Relaxed structures: Imm2 Cu2SnTe3(010) on P42/nmc ZrO2(001)

3 cells of Cu2SnTe3(010) on 6 of ZrO2(001), with [10-1] along [100]; the film is strained by +2.0% and −3.5% in the plane and +0.8% along its normal. The learned potential PET-MAD placed the film on the substrate, for up to three pairs of terminations. DFT then relaxed up to 6 Å on each side of the interface, with the rest of the substrate held and the rest of the film rigid, and the same atoms of each slab alone.

The interface (12 Cu, 84 O, 6 Sn, 18 Te and 42 Zr atoms), relaxed in r2SCAN+rVV10:
162
Lattice="7.1917 0 0 0 10.7875 0 0 0 44.8" pbc="T T F"
O 1.779 0.008 6.652
O 5.375 0.008 6.652
O 1.779 3.604 6.652
O 5.375 3.604 6.652
O 1.779 7.199 6.652
O 5.375 7.199 6.652
Zr 1.781 1.804 7.6
Zr 5.377 1.804 7.6
Zr 1.781 5.4 7.6
Zr 5.377 5.4 7.6
Zr 1.781 8.995 7.6
Zr 5.377 8.995 7.6
O 3.58 1.808 8.537
O 7.176 1.808 8.537
O 3.58 5.404 8.537
O 7.176 5.404 8.537
O 3.58 9 8.537
O 7.176 9 8.537
O 1.781 0.009 9.269
O 5.377 0.009 9.269
O 1.781 3.605 9.269
O 5.377 3.605 9.269
O 1.781 7.201 9.269
O 5.377 7.201 9.269
Zr 3.577 0.001 10.239
Zr 7.173 0.001 10.239
Zr 3.577 3.597 10.239
Zr 7.173 3.597 10.239
Zr 3.577 7.193 10.239
Zr 7.173 7.193 10.239
O 3.589 1.799 11.245
O 7.185 1.799 11.245
O 3.589 5.395 11.245
O 7.185 5.395 11.245
O 3.589 8.991 11.245
O 7.185 8.991 11.245
O 1.796 0 11.849
O 5.392 0 11.849
O 1.796 3.596 11.849
O 5.392 3.596 11.849
O 1.796 7.192 11.849
O 5.392 7.192 11.849
Zr 1.798 1.798 12.859
Zr 5.394 1.798 12.859
Zr 1.798 5.394 12.859
Zr 5.394 5.394 12.859
Zr 1.798 8.99 12.859
Zr 5.394 8.99 12.859
O 0 1.798 13.9
O 3.596 1.798 13.9
O 0 5.394 13.9
O 3.596 5.394 13.9
O 0 8.99 13.9
O 3.596 8.99 13.9
O 1.798 0 14.418
O 5.394 0 14.418
O 1.798 3.596 14.418
O 5.394 3.596 14.418
O 1.798 7.192 14.418
O 5.394 7.192 14.418
Zr 0 0 15.46
Zr 3.596 0 15.46
Zr 0 3.596 15.46
Zr 3.596 3.596 15.46
Zr 0 7.192 15.46
Zr 3.596 7.192 15.46
O 0 1.798 16.501
O 3.596 1.798 16.501
O 0 5.394 16.501
O 3.596 5.394 16.501
O 0 8.99 16.501
O 3.596 8.99 16.501
O 1.798 0 17.019
O 5.394 0 17.019
O 1.798 3.596 17.019
O 5.394 3.596 17.019
O 1.798 7.192 17.019
O 5.394 7.192 17.019
Zr 1.798 1.798 18.06
Zr 5.394 1.798 18.06
Zr 1.798 5.394 18.06
Zr 5.394 5.394 18.06
Zr 1.798 8.99 18.06
Zr 5.394 8.99 18.06
O 0 1.792 19.076
O 3.596 1.794 19.078
O 0 5.379 19.081
O 3.597 5.393 19.073
O 3.593 8.976 19.074
O 7.188 8.991 19.071
O 1.782 3.583 19.676
O 5.374 3.588 19.683
O 1.784 7.183 19.672
O 5.391 7.182 19.667
O 1.791 10.781 19.674
O 5.383 10.778 19.664
Zr 3.578 3.572 20.691
Zr 7.18 3.582 20.676
Zr 0.005 7.17 20.681
Zr 3.602 7.174 20.658
Zr 0.002 10.772 20.666
Zr 3.605 10.772 20.672
O 3.443 1.771 21.649
O 7.002 1.784 21.64
O 3.388 5.387 21.627
O 3.517 8.969 21.637
O 7.141 8.976 21.626
O 7.036 5.371 21.655
O 1.692 3.557 22.411
O 5.242 3.599 22.417
O 1.604 7.19 22.424
O 5.236 7.171 22.385
O 5.229 10.745 22.39
O 1.612 10.774 22.411
Zr 5.42 1.769 23.296
Zr 1.851 5.383 23.309
Zr 5.444 5.393 23.345
Zr 4.96 8.956 23.341
Zr 1.804 1.761 23.356
Zr 1.365 8.986 23.359
O 3.608 5.425 24.248
O 3.606 1.708 24.254
O 7.161 1.813 24.267
O 0.036 5.351 24.274
O 3.207 8.941 24.284
O 6.778 8.974 24.252
Te 6.329 6.777 26.744
Te 1.74 10.309 26.701
Te 3.845 3.204 26.806
Cu 5.986 4.383 27.433
Cu 1.265 7.944 27.407
Cu 3.729 0.807 27.513
Sn 0.618 0.477 29.062
Te 0.237 3.326 29.204
Sn 2.963 4.1 29.232
Sn 5.349 7.665 29.156
Te 2.623 6.937 29.264
Te 5.098 10.517 29.283
Cu 4.009 0.61 31.434
Cu 6.421 4.196 31.403
Cu 1.6 7.824 31.441
Te 6.492 6.747 31.519
Te 1.698 10.37 31.485
Te 4.114 3.151 31.561
Te 0.503 3.149 33.355
Te 2.901 6.745 33.355
Te 5.298 10.341 33.355
Cu 0.416 0.599 33.47
Cu 2.814 4.195 33.47
Cu 5.211 7.791 33.47
Sn 4.182 0.508 35.734
Te 3.858 3.359 35.664
Sn 6.579 4.104 35.734
Te 6.255 6.955 35.664
Sn 1.785 7.7 35.734
Te 1.46 10.551 35.664
Cu 0.024 0.866 37.416
Cu 2.421 4.462 37.416
Cu 4.818 8.058 37.416
Te 0.341 3.244 38.161
Te 2.738 6.84 38.161
Te 5.136 10.436 38.161

The strained slab of Imm2 Cu2SnTe3(010) alone (12 Cu, 6 Sn and 18 Te atoms), relaxed in r2SCAN+rVV10:
36
Lattice="7.1917 0 0 0 10.7875 0 0 0 25.6" pbc="T T F"
Te 3.976 3.16 7.068
Te 6.373 6.756 7.07
Te 1.579 10.353 7.069
Cu 3.656 0.786 7.834
Cu 6.05 4.382 7.834
Cu 1.257 7.978 7.833
Sn 0.619 0.431 9.489
Sn 3.017 4.027 9.488
Sn 5.414 7.624 9.489
Te 0.293 3.283 9.595
Te 2.691 6.879 9.594
Te 5.088 10.476 9.596
Cu 4.046 0.528 11.797
Cu 6.444 4.123 11.796
Cu 1.65 7.718 11.795
Te 4.128 3.083 11.87
Te 6.524 6.678 11.87
Te 1.73 10.273 11.87
Te 0.544 3.069 13.725
Te 2.942 6.665 13.725
Te 5.339 10.26 13.725
Cu 0.458 0.519 13.841
Cu 2.855 4.115 13.841
Cu 5.252 7.711 13.841
Te 3.899 3.279 16.035
Te 6.296 6.875 16.035
Te 1.502 10.47 16.035
Sn 4.223 0.428 16.105
Sn 6.62 4.024 16.105
Sn 1.826 7.62 16.105
Cu 0.065 0.786 17.786
Cu 2.462 4.382 17.786
Cu 4.859 7.977 17.786
Te 0.382 3.164 18.532
Te 2.779 6.76 18.532
Te 5.177 10.356 18.532
